Relaxed structures from a DFT study of these cases:
- an O vacancy near the interface of amorphous SiO2 on amorphous InGaZnO4
- an O vacancy with added NH near the interface of amorphous SiO2 on amorphous InGaZnO4

They can include metastable forms and reference structures, such as a clean host or a free molecule. Learned potentials proposed many of the starting structures, and made any amorphous part.

A periodic cell (Ga20HIn20NO149Si35Zn20, charge +1, net moment 1 μB), relaxed in r2SCAN:
246
Lattice="11 0 0 0 11 0 0 0 26.3236" pbc="T T T"
O 6.876 4.562 0.01
Si 9.321 10.099 0.12
O 4.748 10.304 0.054
O 7.628 9.98 0.181
O 6.716 1.907 0.41
O 9.766 0.566 0.48
O 1.544 7.494 0.512
Zn 8.839 2.165 0.599
O 4.635 3.771 0.571
Zn 0.448 5.8 0.568
Ga 6.279 0.168 0.716
O 2.154 2.511 0.713
O 2.102 10.429 0.803
In 5.392 5.817 0.923
O 9.542 6.042 0.982
O 6.605 7.507 1.17
O 9.997 9.047 1.188
In 8.606 7.585 1.867
Ga 0.923 8.733 1.885
Zn 3.008 3.88 1.952
In 1.905 1.011 2.178
O 9.054 3.263 2.169
O 1.078 4.749 2.178
O 6.056 10.78 2.48
O 4.306 5.42 2.686
Zn 4.627 9.367 2.682
Ga 10.7 3.634 2.843
O 2.74 8.455 2.829
O 0.004 7.484 3.087
O 0.745 10.252 3.125
O 6.001 2.853 3.152
O 0.468 2.042 3.313
O 3.521 10.928 3.322
O 3.15 2.538 3.419
Zn 7.864 2.522 3.452
O 8.167 8.538 3.661
Ga 5.557 4.517 3.779
Zn 3.675 6.993 3.758
Zn 7.438 10.294 3.813
O 7.022 5.631 3.912
Zn 0.848 5.911 3.87
In 5.048 1.203 3.98
Ga 2.257 9.839 4.136
O 8.562 0.846 4.185
O 5.149 8.225 4.28
O 10.382 4.552 4.488
In 10.641 0.622 4.604
Zn 6.852 7.405 4.845
In 9.973 8.163 4.765
O 2.432 6.139 4.968
Ga 2.553 2.204 5.14
O 6.215 10.897 5.26
O 1.733 0.558 5.375
In 8.42 4.952 5.371
O 7.322 3.158 5.538
O 4.774 4.572 5.452
O 2.592 9.012 5.71
O 10.459 9.875 5.727
O 4.251 1.863 5.882
O 8.596 6.972 5.864
Zn 5.106 9.323 5.948
O 0.201 7.041 6.127
In 7.923 1.218 6.299
O 10.11 1.857 6.283
O 1.873 3.546 6.264
Zn 10.879 3.652 6.282
Ga 3.173 4.954 6.311
Ga 1.928 7.489 6.499
Ga 5.681 3.501 6.698
O 6.217 7.939 7.005
In 1.972 10.481 7.223
O 9.481 4.777 7.282
O 6.163 1.836 7.548
O 3.06 6.386 7.465
Ga 10.011 6.635 7.504
O 4.267 10.133 7.516
Ga 4.522 0.973 7.613
O 6.623 4.888 7.633
Zn 9.948 9.901 7.575
O 8.072 10.552 7.583
O 4.005 3.845 7.896
Ga 7.53 8.813 7.936
O 2.751 1.209 8.184
O 1.633 8.625 8.231
Zn 10.382 1.671 8.303
O 9.248 8.15 8.296
O 8.52 2.217 8.435
Zn 5.72 6.567 8.375
O 0.288 10.97 8.44
Ga 2.4 2.973 8.456
Ga 7.988 4.018 8.584
O 0.58 3.235 8.759
O 0.372 6.179 8.795
Ga 6.899 1.412 9.329
In 2.31 6.937 9.418
O 5.084 0.711 9.587
Ga 10.801 4.672 9.644
O 4.374 7.6 9.613
In 4.8 9.609 9.578
O 6.839 9.009 9.657
Zn 4.843 3.937 9.796
Zn 0.67 9.444 9.827
O 6.653 3.246 9.895
O 8.971 4.896 9.909
O 3.138 2.93 10.259
O 6.348 6.048 10.338
O 3.463 5.433 10.509
O 7.676 0.661 10.839
O 10.273 10.272 10.848
In 3.242 1.046 11.033
In 8.321 9.598 10.969
O 3.264 10.012 11.018
O 1.391 8.047 11.089
Ga 7.965 5.831 11.2
Ga 4.808 6.539 11.222
O 0.539 4.966 11.323
O 9.781 2.498 11.402
Zn 2.34 4.17 11.519
O 8.945 7.317 11.687
Ga 10.581 0.868 11.756
In 7.73 2.634 11.765
O 1.306 1.48 11.931
O 5.708 2.502 12.339
In 0.15 6.912 12.338
O 4.855 8.136 12.434
Zn 10.53 3.848 12.604
O 7.683 4.62 12.56
In 2.67 8.955 12.791
O 7.606 9.488 12.938
N 4.58 5.579 13.02
O 3.624 1.148 13.132
H 4.853 7.505 13.184
O 9.954 0.084 13.382
O 2.173 6.872 13.415
O 2.4 4.142 13.456
Si 5.128 1.59 13.575
O 10.248 5.525 13.645
Zn 8.54 7.882 13.605
O 5.983 0.201 13.69
Zn 7.975 0.263 13.743
O 10.446 8.42 13.676
Ga 5.844 9.345 13.752
O 1.381 10.23 13.841
In 6.062 4.218 13.931
Si 3.039 5.576 13.93
In 1.826 1.878 13.993
O 8.224 2.154 14.004
O 10.861 2.709 14.135
Si 10.83 9.917 14.155
O 6.606 7.804 14.528
O 4.072 9.284 14.551
O 5.199 2.562 14.827
Si 9.472 2.583 14.976
Si 9.784 5.483 15.193
O 8.672 6.689 15.399
O 9.1 4.064 15.538
O 3.392 5.66 15.503
O 6.386 5.326 15.575
Si 7.027 6.753 15.709
O 10.312 10.042 15.697
O 2.126 1.993 15.958
O 0.056 5.721 16.136
Si 4.042 9.716 16.143
O 9.719 1.571 16.206
O 5.372 10.625 16.286
O 7.878 10.799 16.481
O 2.725 10.507 16.598
Si 9.483 0.038 16.665
Si 3.581 5.127 17.039
O 4.384 3.752 17.068
O 4.269 8.456 17.106
Si 2.459 1.024 17.174
O 6.702 7.382 17.154
Si 6.5 0.212 17.272
O 6.309 1.807 17.428
Si 0.574 5.541 17.649
O 2.083 4.96 17.651
Si 5.277 7.498 17.932
O 3.782 1.439 18.032
Si 4.956 2.553 17.962
O 4.45 6.119 17.987
O 1.243 1.003 18.235
O 9.92 10.794 18.187
O 0.57 7.032 18.285
O 10.566 4.583 18.485
O 6.447 10.532 18.737
Si 10.897 0.757 19.064
O 10.035 2.109 19.292
O 5.352 3.129 19.428
O 5.715 8.087 19.381
O 2.599 8.133 19.621
Si 1.148 7.417 19.732
Si 10.317 3.619 19.763
Si 5.856 9.623 19.932
O 3.11 4.04 20.422
O 4.333 9.994 20.358
O 0.258 0.076 20.472
O 0.155 8.439 20.495
O 1.324 6.059 20.58
O 0.642 3.544 20.674
Si 4.689 3.883 20.677
O 9.1 4.17 20.703
O 5.248 5.396 20.877
Si 3.318 8.856 20.89
Si 1.764 4.599 21.089
Si 0.592 9.763 21.337
O 6.729 9.799 21.27
O 2.162 9.618 21.722
O 4.033 7.691 21.78
O 4.939 3.038 22.032
Si 5.002 6.434 22.092
Si 8.809 3.995 22.286
O 6.47 6.983 22.445
O 7.521 3.063 22.528
O 1.92 4.722 22.686
O 10.807 9.851 22.723
Si 6.739 10.391 22.798
O 6.058 0.857 22.873
O 8.889 8.062 22.875
Si 6.092 2.456 22.997
O 10.146 3.436 23
O 8.529 5.428 23.061
O 8.314 10.629 23.139
O 4.369 5.58 23.347
Si 7.841 6.906 23.251
Si 9.425 9.502 23.432
O 6.059 9.392 23.848
Si 2.916 5.062 23.895
O 5.769 2.909 24.524
Si 10.561 3.433 24.571
O 2.343 6.342 24.728
O 0.731 2.345 24.808
O 2.965 3.696 24.782
O 7.563 6.945 24.861
O 9.716 9.451 25.013
O 2.986 0.922 25.117
O 2.829 9.086 25.063
O 10.898 4.921 25.175
O 9.124 3.162 25.319
Si 2.24 2.368 25.416
In 8.7 5.264 25.622
In 6.16 8.471 25.64
Si 2.742 7.578 25.698
Si 3.148 10.474 25.883
Si 5.942 3.227 26.097
O 4.294 7.285 26.18

A periodic cell (Ga20HIn20NO149Si35Zn20, charge +2), relaxed in r2SCAN:
246
Lattice="11 0 0 0 11 0 0 0 26.3236" pbc="T T T"
O 6.883 4.542 -0.001
Si 9.32 10.096 0.115
O 4.723 10.272 0.146
O 7.628 9.967 0.18
O 6.718 1.891 0.41
O 9.748 0.558 0.536
O 1.56 7.462 0.529
Zn 8.826 2.163 0.628
O 4.647 3.752 0.589
Zn 0.453 5.783 0.584
Ga 6.284 0.154 0.732
O 2.163 2.492 0.747
O 2.059 10.394 0.828
In 5.412 5.8 0.919
O 9.542 6.012 1.01
O 6.622 7.494 1.179
O 10.01 9.034 1.166
In 8.623 7.581 1.88
Ga 0.944 8.746 1.87
Zn 3.028 3.869 1.965
In 1.899 0.998 2.204
O 9.067 3.222 2.224
O 1.083 4.728 2.199
O 6.083 10.798 2.51
O 4.329 5.415 2.689
Zn 4.637 9.383 2.65
O 2.759 8.46 2.829
Ga 10.718 3.615 2.883
O 0.011 7.494 3.084
O 6.037 2.852 3.186
O 0.755 10.247 3.164
O 3.527 10.934 3.327
O 0.486 2.027 3.375
O 3.177 2.545 3.457
Zn 7.884 2.485 3.514
Zn 3.705 6.998 3.74
O 8.191 8.553 3.679
Ga 5.578 4.523 3.785
O 7.041 5.641 3.935
Zn 0.852 5.917 3.861
Zn 7.426 10.288 3.864
In 5.05 1.212 3.997
Ga 2.281 9.823 4.145
O 8.578 0.82 4.271
O 5.176 8.239 4.266
O 10.396 4.54 4.521
In 10.675 0.599 4.674
In 9.997 8.175 4.776
O 2.443 6.156 4.944
Zn 6.865 7.416 4.874
Ga 2.589 2.216 5.176
O 6.194 10.894 5.292
O 1.78 0.571 5.429
In 8.432 4.949 5.384
O 4.799 4.586 5.455
O 7.329 3.149 5.598
O 2.695 9.011 5.715
O 10.605 9.832 5.777
O 4.295 1.886 5.935
O 8.611 6.977 5.863
Zn 5.046 9.313 5.969
O 0.206 7.012 6.124
O 10.126 1.867 6.333
O 1.905 3.557 6.305
Zn 10.903 3.673 6.325
Ga 3.195 4.99 6.285
In 7.927 1.226 6.374
Ga 1.924 7.514 6.485
Ga 5.67 3.506 6.733
O 6.248 7.945 6.94
O 9.47 4.777 7.299
In 2.062 10.489 7.256
O 3.043 6.399 7.444
Ga 10.034 6.626 7.532
O 8.216 10.511 7.496
Zn 10.079 9.812 7.637
O 4.302 10.148 7.58
Ga 4.562 0.969 7.67
O 6.183 1.837 7.652
O 6.619 4.902 7.674
O 4.04 3.905 7.896
Ga 7.548 8.84 7.884
O 1.589 8.636 8.187
O 2.804 1.254 8.269
Zn 10.389 1.666 8.322
O 9.24 8.124 8.316
Ga 2.418 3.046 8.421
Zn 5.709 6.618 8.372
O 0.355 0.011 8.46
O 8.534 2.22 8.511
Ga 8 4.036 8.599
O 0.581 3.24 8.746
O 0.386 6.146 8.797
In 2.31 6.949 9.39
Ga 6.875 1.461 9.47
O 4.366 7.639 9.492
O 6.871 9.105 9.595
O 5.102 0.698 9.728
Ga 10.802 4.654 9.679
Zn 4.871 4.122 9.797
In 4.796 9.607 9.791
O 8.967 4.915 9.935
Zn 0.948 9.617 9.931
O 6.658 3.3 9.957
O 3.148 3.063 10.233
O 6.313 6.149 10.37
O 3.524 5.56 10.555
O 2.828 10.118 10.714
O 10.314 10.302 10.752
In 3.14 1.131 10.866
In 8.412 9.495 10.897
O 7.761 0.718 10.957
O 1.393 8.019 11.074
Ga 7.938 5.879 11.19
O 0.586 4.979 11.321
Ga 4.806 6.757 11.302
O 9.837 2.594 11.396
Zn 2.445 4.282 11.548
Ga 10.53 0.902 11.674
O 8.967 7.34 11.653
In 7.808 2.78 11.82
O 1.257 1.511 11.881
O 4.792 8.601 11.999
In 0.169 6.905 12.345
O 5.743 2.537 12.365
O 7.598 4.726 12.588
Zn 10.796 3.806 12.663
In 2.704 8.991 12.705
O 7.588 9.45 12.832
O 3.625 1.062 12.964
N 4.629 5.942 13.141
O 9.909 0.066 13.279
O 2.437 4.302 13.438
O 2.122 7.001 13.448
Zn 7.915 0.261 13.502
Si 5.095 1.522 13.495
Ga 5.752 9.243 13.528
O 5.955 0.149 13.635
O 10.281 5.488 13.625
Zn 8.521 7.883 13.584
O 10.426 8.43 13.637
H 5.129 6.621 13.723
In 5.893 4.268 13.846
O 1.34 10.282 13.789
In 1.771 1.541 13.947
Si 3.042 5.729 13.936
O 8.224 2.114 13.95
O 10.882 2.607 14.148
Si 10.779 9.928 14.103
O 6.594 7.76 14.422
O 4.057 9.253 14.491
O 5.086 2.542 14.73
Si 9.456 2.54 14.95
Si 9.777 5.453 15.163
O 8.656 6.661 15.332
O 9.091 4.029 15.474
O 6.371 5.29 15.516
O 3.365 5.737 15.525
Si 7.01 6.725 15.639
O 10.267 10.066 15.636
O 2.224 1.936 15.847
O 0.016 5.691 16.145
Si 4.045 9.681 16.087
O 9.656 1.554 16.202
O 5.339 10.628 16.262
O 7.845 10.754 16.531
O 2.718 10.467 16.551
Si 9.439 0.016 16.657
O 4.369 3.757 17.014
Si 3.556 5.139 17.029
Si 2.474 0.99 17.117
O 6.684 7.357 17.079
O 4.265 8.422 17.051
Si 6.457 0.206 17.265
O 6.278 1.812 17.372
O 2.066 4.939 17.647
Si 0.549 5.503 17.655
Si 4.936 2.562 17.926
Si 5.274 7.48 17.894
O 3.765 1.441 17.994
O 4.449 6.101 17.99
O 1.212 1.036 18.113
O 9.942 10.755 18.155
O 0.527 6.987 18.302
O 10.562 4.523 18.488
O 6.367 10.573 18.749
Si 10.92 0.729 19.016
O 10.04 2.057 19.301
O 5.725 8.09 19.328
O 5.321 3.135 19.393
O 2.562 8.067 19.637
Si 10.325 3.567 19.776
Si 1.098 7.374 19.752
Si 5.811 9.615 19.921
O 4.279 9.943 20.345
O 0.374 0.039 20.389
O 3.114 4.085 20.425
O 0.113 8.416 20.497
O 1.248 6.026 20.621
O 0.656 3.492 20.681
Si 4.69 3.884 20.663
O 9.111 4.122 20.719
O 5.295 5.375 20.883
Si 3.291 8.794 20.898
Si 1.748 4.578 21.107
Si 0.589 9.741 21.314
O 6.671 9.777 21.272
O 4.04 7.644 21.775
O 2.137 9.534 21.756
O 4.937 3.022 22.009
Si 5.02 6.402 22.101
Si 8.81 3.966 22.3
O 6.475 6.971 22.478
O 7.515 3.047 22.551
O 1.916 4.678 22.706
O 10.755 9.916 22.664
Si 6.688 10.373 22.798
O 6.02 0.844 22.87
O 8.901 8.058 22.886
Si 6.075 2.441 22.991
O 10.142 3.404 23.028
O 8.543 5.411 23.069
O 8.261 10.612 23.141
O 4.375 5.541 23.347
Si 7.861 6.893 23.256
Si 9.408 9.52 23.413
Si 2.924 5.029 23.902
O 6.005 9.393 23.869
O 5.748 2.89 24.522
Si 10.569 3.409 24.592
O 2.356 6.312 24.737
O 0.736 2.323 24.845
O 2.97 3.67 24.808
O 7.592 6.94 24.872
O 9.732 9.503 24.992
O 2.832 9.062 25.092
O 2.988 0.893 25.166
O 10.899 4.905 25.19
Si 2.247 2.346 25.446
O 9.138 3.145 25.358
In 8.71 5.256 25.626
In 6.172 8.447 25.639
Si 2.754 7.545 25.707
Si 3.135 10.442 25.924
Si 5.941 3.209 26.09
O 4.31 7.261 26.184

A periodic cell (Ga20HIn20NO149Si35Zn20, charge +2), relaxed in r2SCAN:
246
Lattice="11 0 0 0 11 0 0 0 26.3236" pbc="T T T"
Si 9.317 10.078 0.115
O 4.731 10.258 0.123
O 7.626 9.951 0.181
O 6.722 1.876 0.418
O 9.749 0.54 0.532
O 1.555 7.45 0.523
Zn 8.828 2.147 0.626
O 4.649 3.735 0.587
Zn 0.448 5.768 0.58
Ga 6.282 0.138 0.73
O 2.166 2.48 0.739
O 2.069 10.383 0.823
In 5.407 5.784 0.91
O 9.536 5.999 0.997
O 6.613 7.48 1.174
O 10.004 9.017 1.17
In 8.612 7.562 1.871
Ga 0.94 8.724 1.869
Zn 3.023 3.854 1.962
In 1.898 0.984 2.196
O 9.058 3.208 2.22
O 1.076 4.713 2.195
O 6.075 10.777 2.506
O 4.323 5.399 2.682
Zn 4.636 9.361 2.658
O 2.757 8.441 2.827
Ga 10.712 3.599 2.877
O 0.008 7.473 3.079
O 6.025 2.834 3.181
O 0.75 10.226 3.157
O 3.524 10.916 3.325
O 0.474 2.006 3.358
O 3.164 2.526 3.451
Zn 7.874 2.471 3.509
Zn 3.699 6.978 3.739
O 8.182 8.534 3.672
Ga 5.57 4.506 3.78
O 7.033 5.622 3.932
Zn 0.845 5.897 3.863
Zn 7.422 10.27 3.858
In 5.044 1.193 3.996
Ga 2.276 9.808 4.14
O 8.57 0.805 4.264
O 5.17 8.218 4.276
O 10.39 4.517 4.518
In 10.668 0.584 4.663
In 9.991 8.161 4.764
O 2.438 6.136 4.943
Zn 6.862 7.397 4.877
Ga 2.578 2.197 5.172
O 6.192 10.873 5.287
O 1.767 0.551 5.419
O 4.787 4.566 5.449
In 8.425 4.927 5.379
O 7.323 3.128 5.588
O 2.676 8.996 5.713
O 10.57 9.823 5.772
O 4.282 1.865 5.926
O 8.61 6.954 5.853
Zn 5.048 9.294 5.973
O 0.201 7.003 6.111
O 10.127 1.841 6.335
O 1.895 3.54 6.3
Zn 10.894 3.651 6.323
Ga 3.187 4.971 6.287
In 7.926 1.207 6.368
Ga 1.918 7.496 6.481
Ga 5.66 3.488 6.726
O 6.247 7.929 6.952
O 9.468 4.761 7.293
In 2.039 10.47 7.252
O 3.04 6.386 7.442
Ga 10.02 6.616 7.512
O 8.185 10.508 7.531
O 6.165 1.813 7.628
Zn 10.053 9.803 7.632
O 4.29 10.124 7.574
Ga 4.539 0.947 7.665
O 6.612 4.887 7.66
O 4.03 3.89 7.895
Ga 7.535 8.825 7.915
O 2.777 1.236 8.24
O 1.58 8.624 8.189
Zn 10.377 1.651 8.337
O 9.235 8.11 8.304
Ga 2.412 3.023 8.421
Zn 5.694 6.591 8.37
O 8.522 2.212 8.482
O 0.329 10.986 8.473
Ga 7.984 4.02 8.596
O 0.574 3.227 8.752
O 0.382 6.141 8.777
Ga 6.854 1.439 9.42
In 2.3 6.943 9.387
O 4.363 7.612 9.496
Ga 10.787 4.658 9.65
O 6.866 9.065 9.631
O 5.073 0.682 9.706
Zn 4.86 4.101 9.81
In 4.785 9.587 9.789
O 6.646 3.27 9.94
O 8.956 4.901 9.924
Zn 0.931 9.61 9.943
O 3.147 3.036 10.228
O 6.282 6.082 10.382
O 3.477 5.543 10.568
O 2.821 10.108 10.713
O 10.336 10.311 10.822
O 7.712 0.677 10.89
In 3.139 1.114 10.909
In 8.398 9.547 10.931
O 1.378 8.002 11.071
Ga 7.922 5.847 11.191
O 0.525 4.966 11.325
Ga 4.783 6.721 11.308
O 9.796 2.522 11.395
Zn 2.358 4.256 11.502
O 8.935 7.322 11.66
Ga 10.592 0.89 11.787
In 7.768 2.68 11.808
O 1.281 1.604 11.927
O 4.776 8.564 12.004
In 0.139 6.91 12.348
O 5.733 2.509 12.364
Zn 10.573 3.845 12.615
O 7.643 4.652 12.573
In 2.69 8.954 12.715
O 7.59 9.463 12.873
O 3.611 1.082 13.003
N 4.633 5.869 13.137
O 9.908 0.056 13.35
O 2.468 4.181 13.429
O 2.117 6.89 13.41
Si 5.096 1.511 13.513
Ga 5.744 9.219 13.524
O 10.242 5.504 13.643
Zn 8.507 7.87 13.588
O 5.946 0.134 13.653
Zn 7.921 0.215 13.709
H 5.111 6.562 13.722
O 10.395 8.407 13.664
O 1.35 10.198 13.728
In 1.897 2.002 13.947
In 5.948 4.231 13.858
Si 3.051 5.646 13.924
O 8.21 2.104 13.992
O 10.847 2.68 14.123
Si 10.818 9.902 14.121
O 6.59 7.713 14.389
O 4.066 9.207 14.495
O 5.072 2.537 14.742
Si 9.455 2.554 14.969
Si 9.762 5.457 15.191
O 8.648 6.663 15.378
O 9.073 4.035 15.511
O 6.372 5.274 15.53
O 3.346 5.656 15.513
Si 6.997 6.715 15.641
O 10.327 10.046 15.668
O 2.158 2.016 15.915
O 0.024 5.682 16.147
Si 4.037 9.68 16.076
O 9.704 1.553 16.201
O 5.362 10.587 16.255
O 2.722 10.51 16.487
O 7.871 10.771 16.456
Si 9.475 0.012 16.648
O 4.382 3.736 17.041
Si 3.552 5.104 17.035
Si 2.459 1.002 17.116
O 6.636 7.389 17.05
O 4.207 8.44 17.078
Si 6.484 0.181 17.241
O 6.283 1.782 17.372
O 2.062 4.911 17.655
Si 0.553 5.498 17.659
Si 4.944 2.529 17.938
Si 5.237 7.488 17.886
O 3.765 1.417 17.994
O 4.43 6.099 17.971
O 1.216 0.979 18.14
O 9.911 10.757 18.168
O 0.554 6.986 18.297
O 10.551 4.536 18.495
O 6.428 10.529 18.72
Si 10.905 0.717 19.029
O 10.043 2.061 19.293
O 5.715 8.072 19.322
O 5.337 3.094 19.407
O 2.589 8.078 19.626
Si 1.133 7.371 19.744
Si 10.319 3.57 19.775
Si 5.84 9.599 19.904
O 4.314 9.953 20.332
O 0.327 0.032 20.416
O 3.113 4.026 20.418
O 0.144 8.402 20.5
O 1.301 6.018 20.602
O 0.646 3.497 20.681
Si 4.692 3.855 20.665
O 9.103 4.116 20.722
O 5.267 5.36 20.869
Si 3.316 8.809 20.885
Si 1.762 4.561 21.097
Si 0.601 9.731 21.32
O 6.702 9.758 21.254
O 2.162 9.56 21.733
O 4.054 7.654 21.768
O 4.943 3.01 22.02
Si 5.017 6.395 22.087
Si 8.813 3.953 22.304
O 6.485 6.944 22.451
O 7.52 3.032 22.557
O 1.926 4.667 22.696
O 10.789 9.867 22.688
Si 6.714 10.354 22.78
O 6.039 0.823 22.854
O 8.905 8.037 22.884
Si 6.083 2.419 22.993
O 10.146 3.389 23.025
O 8.546 5.394 23.081
O 8.289 10.597 23.122
O 4.376 5.543 23.342
Si 7.858 6.878 23.252
Si 9.422 9.495 23.413
O 6.036 9.368 23.849
Si 2.928 5.021 23.895
O 5.752 2.855 24.526
Si 10.574 3.394 24.589
O 2.352 6.3 24.731
O 0.742 2.309 24.837
O 2.976 3.662 24.801
O 7.578 6.926 24.865
O 9.726 9.478 24.996
O 2.83 9.05 25.084
O 2.993 0.882 25.157
O 10.901 4.89 25.185
Si 2.254 2.336 25.438
O 9.144 3.128 25.356
In 8.707 5.24 25.611
In 6.165 8.437 25.632
Si 2.75 7.534 25.701
Si 3.139 10.431 25.914
Si 5.944 3.189 26.091
O 4.305 7.248 26.178
O 6.883 4.526 26.314

A periodic cell (Ga20HIn20NO149Si35Zn20, charge +2), relaxed in r2SCAN:
246
Lattice="11 0 0 0 11 0 0 0 26.3236" pbc="T T T"
O 6.875 4.555 0.01
Si 9.314 10.101 0.122
O 4.723 10.286 0.102
O 7.623 9.975 0.182
O 6.708 1.902 0.406
O 9.749 0.564 0.526
O 1.544 7.481 0.515
Zn 8.824 2.167 0.602
O 4.633 3.767 0.574
Zn 0.445 5.796 0.561
Ga 6.272 0.163 0.714
O 2.148 2.498 0.718
O 2.068 10.403 0.809
In 5.391 5.812 0.915
O 9.535 6.028 0.991
O 6.59 7.512 1.179
O 9.996 9.042 1.181
Zn 3.016 3.871 1.941
In 8.595 7.585 1.852
Ga 0.93 8.745 1.863
In 1.9 1.003 2.179
O 9.061 3.25 2.183
O 1.083 4.742 2.174
O 6.063 10.791 2.487
O 4.311 5.42 2.686
Zn 4.63 9.372 2.651
Ga 10.71 3.632 2.847
O 2.753 8.455 2.824
O 0.024 7.491 3.082
O 0.747 10.251 3.136
O 6.011 2.856 3.162
O 0.479 2.044 3.333
O 3.519 10.929 3.318
O 3.161 2.54 3.424
Zn 7.868 2.521 3.467
Zn 3.692 6.996 3.745
O 8.174 8.544 3.655
Ga 5.561 4.523 3.777
Zn 0.866 5.914 3.843
Zn 7.442 10.297 3.809
O 7.029 5.635 3.916
In 5.045 1.207 3.974
Ga 2.267 9.826 4.128
O 8.566 0.847 4.202
O 5.158 8.238 4.274
O 10.394 4.554 4.491
In 10.652 0.616 4.611
Zn 6.86 7.412 4.836
In 9.984 8.162 4.752
O 2.441 6.143 4.962
Ga 2.559 2.208 5.14
O 6.226 10.906 5.262
O 1.738 0.566 5.392
In 8.433 4.96 5.363
O 7.338 3.161 5.548
O 4.784 4.574 5.455
O 2.606 9.017 5.713
O 10.458 9.872 5.726
O 4.258 1.861 5.891
O 8.603 6.979 5.861
Zn 5.108 9.327 5.941
O 0.205 7.05 6.131
In 7.917 1.214 6.307
O 10.111 1.859 6.296
O 1.882 3.546 6.274
Zn 10.888 3.662 6.28
Ga 3.183 4.955 6.31
Ga 1.94 7.479 6.463
Ga 5.697 3.506 6.696
O 6.224 7.948 6.998
In 2 10.489 7.225
O 9.482 4.781 7.285
O 3.065 6.395 7.457
Ga 10.016 6.639 7.505
O 4.283 10.147 7.513
Ga 4.54 0.986 7.621
O 6.178 1.85 7.568
Zn 9.957 9.898 7.569
O 8.085 10.562 7.596
O 6.625 4.887 7.65
O 4.011 3.846 7.897
Ga 7.538 8.82 7.928
O 2.773 1.207 8.236
O 1.635 8.646 8.239
Zn 10.389 1.677 8.298
O 9.254 8.154 8.299
Zn 5.727 6.579 8.365
O 0.296 10.98 8.434
O 8.536 2.224 8.462
Ga 2.408 2.983 8.464
Ga 8.006 4.03 8.587
O 0.587 3.233 8.761
O 0.376 6.179 8.797
Ga 6.918 1.422 9.363
In 2.309 6.947 9.402
O 5.114 0.711 9.606
O 4.372 7.616 9.604
O 6.841 9.016 9.648
In 4.809 9.616 9.577
Ga 10.816 4.67 9.657
Zn 4.867 3.957 9.774
Zn 0.662 9.438 9.805
O 6.672 3.253 9.92
O 8.984 4.902 9.922
O 3.152 2.951 10.274
O 6.353 6.068 10.324
O 3.49 5.45 10.463
O 10.249 10.259 10.792
O 7.714 0.681 10.886
In 3.226 1.045 10.982
In 8.315 9.559 10.972
O 3.267 10.011 11.014
O 1.379 8.062 11.078
Ga 7.967 5.851 11.192
Ga 4.815 6.563 11.208
O 0.59 4.974 11.315
O 9.827 2.532 11.401
Zn 2.425 4.213 11.547
Ga 10.544 0.856 11.695
O 8.944 7.335 11.685
In 7.782 2.693 11.792
O 1.291 1.378 11.899
In 0.153 6.909 12.329
O 5.741 2.521 12.368
O 4.87 8.159 12.438
Zn 10.709 3.81 12.632
O 7.64 4.67 12.564
In 2.68 8.977 12.79
O 7.593 9.479 12.936
N 4.523 5.633 12.994
O 3.626 1.15 13.088
H 4.841 7.483 13.156
O 9.949 0.063 13.336
O 2.152 6.961 13.444
O 2.377 4.247 13.462
Si 5.118 1.579 13.563
O 10.278 5.497 13.625
Zn 8.532 7.88 13.617
O 5.974 0.201 13.701
Zn 7.964 0.268 13.684
O 10.45 8.413 13.665
Ga 5.831 9.341 13.772
In 5.974 4.281 13.867
Si 3.032 5.666 13.941
O 1.361 10.256 13.887
In 1.744 1.535 13.997
O 8.251 2.141 13.971
O 10.903 2.64 14.143
Si 10.791 9.908 14.153
O 6.615 7.841 14.581
O 4.05 9.306 14.559
O 5.198 2.588 14.798
Si 9.489 2.56 14.96
Si 9.798 5.466 15.171
O 8.667 6.659 15.358
O 9.126 4.042 15.509
O 6.361 5.324 15.537
O 3.393 5.716 15.516
Si 7.03 6.74 15.712
O 10.258 10.031 15.681
O 2.203 1.906 15.901
O 0.05 5.727 16.13
O 9.708 1.552 16.195
Si 4.043 9.695 16.166
O 5.346 10.642 16.296
O 7.852 10.795 16.506
Si 9.454 0.029 16.674
O 2.72 10.45 16.671
O 4.372 3.749 17.035
Si 3.573 5.134 17.04
O 4.326 8.416 17.083
Si 2.468 0.994 17.185
O 6.734 7.296 17.19
Si 6.476 0.219 17.289
O 6.29 1.817 17.423
O 2.072 4.952 17.634
Si 0.563 5.539 17.647
O 3.772 1.449 18.045
Si 4.942 2.567 17.96
O 4.447 6.098 18.012
Si 5.301 7.462 17.952
O 1.216 1.043 18.195
O 9.922 10.787 18.184
O 0.564 7.026 18.287
O 10.559 4.575 18.477
O 6.418 10.542 18.753
Si 10.891 0.766 19.054
O 10.017 2.107 19.291
O 5.337 3.162 19.414
O 5.726 8.082 19.388
O 2.588 8.111 19.634
Si 1.127 7.412 19.74
Si 10.31 3.617 19.762
Si 5.841 9.619 19.945
O 0.291 0.085 20.449
O 3.104 4.078 20.416
O 4.314 9.977 20.359
O 0.137 8.45 20.485
O 1.279 6.058 20.6
O 0.639 3.534 20.666
Si 4.68 3.905 20.675
O 9.098 4.176 20.706
O 5.259 5.407 20.888
Si 3.303 8.841 20.902
Si 1.747 4.602 21.093
Si 0.584 9.77 21.327
O 6.71 9.795 21.284
O 2.146 9.603 21.733
O 4.026 7.685 21.796
O 4.924 3.045 22.021
Si 5 6.434 22.109
Si 8.801 3.998 22.286
O 7.507 3.075 22.526
O 6.461 6.991 22.477
O 1.909 4.704 22.691
O 10.78 9.884 22.701
Si 6.714 10.398 22.806
O 6.038 0.866 22.865
O 8.885 8.073 22.888
Si 6.077 2.464 22.988
O 10.133 3.428 23.003
O 8.53 5.431 23.072
O 8.288 10.636 23.155
Si 7.843 6.912 23.262
O 4.361 5.569 23.355
Si 9.414 9.521 23.429
Si 2.91 5.044 23.896
O 6.024 9.415 23.867
O 5.756 2.912 24.519
Si 10.555 3.419 24.57
O 2.333 6.32 24.736
O 0.722 2.33 24.814
O 2.959 3.678 24.786
O 7.572 6.952 24.876
O 9.727 9.486 25.009
O 2.975 0.902 25.134
O 2.822 9.071 25.067
O 10.887 4.909 25.178
O 9.12 3.15 25.326
Si 2.232 2.352 25.419
In 8.698 5.258 25.616
In 6.151 8.463 25.636
Si 2.738 7.56 25.695
Si 3.131 10.454 25.895
Si 5.936 3.223 26.09
O 4.293 7.272 26.174
